Relaxed point defects in NaAg2Te2 (P-3m1)

Each is one defect in a periodic cell, named by the atoms that it adds and removes. Nearby atoms may have rearranged, and its site needn't be the most stable one. Unless it was free, the lattice is the bulk crystal's, which may come from another functional.

One Na vacancy (Ag20Na9Te20), relaxed in r2SCAN:
49
Lattice="-6.6794 -3.8564 -7.9683 -11.1324 3.8564 0 -6.6794 11.5691 -7.9683" pbc="T T T"
Te -15.548 6.451 -13.973
Te -22.303 10.306 -13.977
Te -17.837 10.291 -13.953
Ag -13.357 5.145 -12.792
Ag -20.095 9.019 -12.8
Ag -15.598 8.997 -12.791
Ag -11.138 8.999 -12.797
Ag -13.406 2.54 -11.105
Ag -20.042 6.438 -11.118
Ag -15.593 6.432 -11.142
Ag -11.142 6.419 -11.147
Ag -17.81 10.341 -11.104
Ag -13.363 10.283 -11.149
Te -8.905 5.166 -9.953
Te -11.141 1.278 -9.946
Te -17.817 5.147 -9.947
Te -13.373 5.127 -9.949
Te -15.596 9.01 -9.946
Te -11.144 8.987 -9.949
Te -17.8 12.903 -9.931
Na -13.388 0.005 -7.969
Na -8.909 -0.025 -7.966
Na -15.605 3.826 -7.967
Na -11.123 3.861 -7.972
Na -6.679 3.856 -7.968
Na -13.368 7.709 -7.965
Na -8.886 7.743 -7.97
Na -15.583 11.594 -7.971
Na -11.103 11.564 -7.967
Te -6.691 -1.334 -6.006
Te -13.348 2.582 -5.988
Te -8.895 2.559 -5.99
Te -15.586 6.403 -5.984
Te -11.118 6.442 -5.987
Te -6.674 6.422 -5.99
Te -13.351 10.291 -5.991
Ag -6.681 1.228 -4.833
Ag -11.129 1.286 -4.788
Ag -13.349 5.15 -4.789
Ag -8.898 5.137 -4.794
Ag -4.449 5.131 -4.818
Ag -11.086 9.029 -4.832
Ag -13.353 2.57 -3.139
Ag -8.893 2.572 -3.146
Ag -4.397 2.551 -3.137
Ag -11.134 6.424 -3.145
Te -6.654 1.278 -1.983
Te -2.188 1.263 -1.959
Te -8.943 5.118 -1.963
